Relaxed structures: P-6m2 TaN(10-10) on Amm2 BaTiO3(100)

2 cells of TaN(10-10) on 1 of BaTiO3(100), with [1-21-3] along [011]; the film is strained by −1.6% and −3.0% in the plane and +1.1% along its normal. The learned potential PET-MAD placed the film on the substrate, for up to three pairs of terminations. DFT then relaxed up to 6 Å on each side of the interface, with the rest of the substrate held and the rest of the film rigid, and the same atoms of each slab alone.

The interface (5 Ba, 10 N, 15 O, 10 Ta and 5 Ti atoms), relaxed in r2SCAN+rVV10:
45
Lattice="4.0134 0 0 0.0106 4.0134 0 0 0 44.8" pbc="T T F"
O 2.067 2.065 7.059
Ba 0.015 4.011 7.106
O 2.048 0.068 8.965
O 0.071 2.046 8.965
Ti 1.984 1.973 8.951
Ba 0.006 0.003 11.002
O 2.067 2.062 10.993
O 2.055 0.081 12.963
Ti 1.97 1.965 12.963
O 0.087 2.055 12.963
Ba 0.005 0.005 14.949
O 2.067 2.062 14.949
O 2.055 0.081 16.935
Ti 1.97 1.965 16.935
O 0.087 2.055 16.935
Ba 0.005 0.005 18.921
O 2.067 2.062 18.921
O 2.059 0.093 20.91
Ti 1.958 1.953 20.896
O 0.099 2.058 20.911
O 2.08 2.074 22.88
Ba 0.002 0.001 22.953
Ti 1.953 1.947 24.815
O 2.07 0.099 24.93
O 0.106 2.068 24.93
N 2.101 2.094 26.819
N 0.084 0.082 26.889
Ta 2.094 0.084 27.407
Ta 0.091 2.093 27.408
N 1.097 1.093 29.193
N 3.095 3.086 29.193
Ta 3.097 1.086 30.04
Ta 1.095 3.093 30.04
N 0.085 0.083 31.75
N 2.097 2.09 31.75
Ta 2.09 0.081 32.614
Ta 0.088 2.088 32.614
N 1.089 1.084 34.308
N 3.101 3.09 34.308
Ta 3.097 1.083 35.171
Ta 1.096 3.09 35.171
N 0.087 0.082 36.86
N 2.099 2.089 36.86
Ta 2.094 0.084 37.742
Ta 0.093 2.09 37.742

The strained slab of P-6m2 TaN(10-10) alone (10 N and 10 Ta atoms), relaxed in r2SCAN+rVV10:
20
Lattice="4.0134 0 0 0.0106 4.0134 0 0 0 24" pbc="T T F"
N 0.098 0.092 6.525
N 2.11 2.099 6.525
Ta 2.105 0.093 7.151
Ta 0.103 2.099 7.151
N 1.104 1.096 8.912
N 3.116 3.103 8.912
Ta 3.111 1.096 9.768
Ta 1.109 3.103 9.768
N 0.098 0.093 11.483
N 2.11 2.1 11.483
Ta 2.103 0.091 12.346
Ta 0.102 2.098 12.346
N 1.102 1.094 14.041
N 3.114 3.1 14.041
Ta 3.11 1.093 14.903
Ta 1.109 3.1 14.903
N 0.1 0.092 16.592
N 2.112 2.099 16.592
Ta 2.107 0.094 17.475
Ta 0.106 2.1 17.475

The interface (5 Ba, 10 N, 15 O, 10 Ta and 5 Ti atoms), relaxed in r2SCAN+rVV10:
45
Lattice="4.0134 0 0 0.0106 4.0134 0 0 0 44.8" pbc="T T F"
O 2.101 0.146 6.625
O 0.157 2.097 6.623
Ti 1.956 1.95 6.744
Ba 0.008 0.006 8.541
O 2.075 2.068 8.623
O 2.066 0.1 10.61
Ti 1.951 1.947 10.626
O 0.108 2.064 10.61
Ba 0.005 0.005 12.591
O 2.067 2.062 12.591
O 2.055 0.081 14.577
Ti 1.97 1.965 14.577
O 0.087 2.055 14.577
Ba 0.005 0.005 16.562
O 2.067 2.062 16.562
O 2.055 0.081 18.548
Ti 1.97 1.965 18.548
O 0.087 2.055 18.548
Ba 0.011 0.017 20.529
O 2.066 2.067 20.493
O 2.048 0.078 22.535
O 0.069 2.061 22.535
Ti 1.992 1.997 22.588
O 2.067 2.082 24.441
Ba 0.001 0.013 24.458
N 2.099 0.196 27.225
N 0.096 2.208 27.225
Ta 2.104 2.207 27.841
Ta 0.093 0.203 27.928
N 3.105 1.205 29.631
N 1.102 3.213 29.631
Ta 1.099 1.206 30.492
Ta 3.109 3.211 30.492
N 2.099 0.203 32.209
N 0.098 2.21 32.209
Ta 0.09 0.201 33.072
Ta 2.102 2.208 33.072
N 3.102 1.203 34.766
N 1.101 3.21 34.766
Ta 1.097 1.203 35.629
Ta 3.109 3.21 35.629
N 2.101 0.202 37.318
N 0.099 2.209 37.318
Ta 0.095 0.203 38.201
Ta 2.107 2.21 38.201
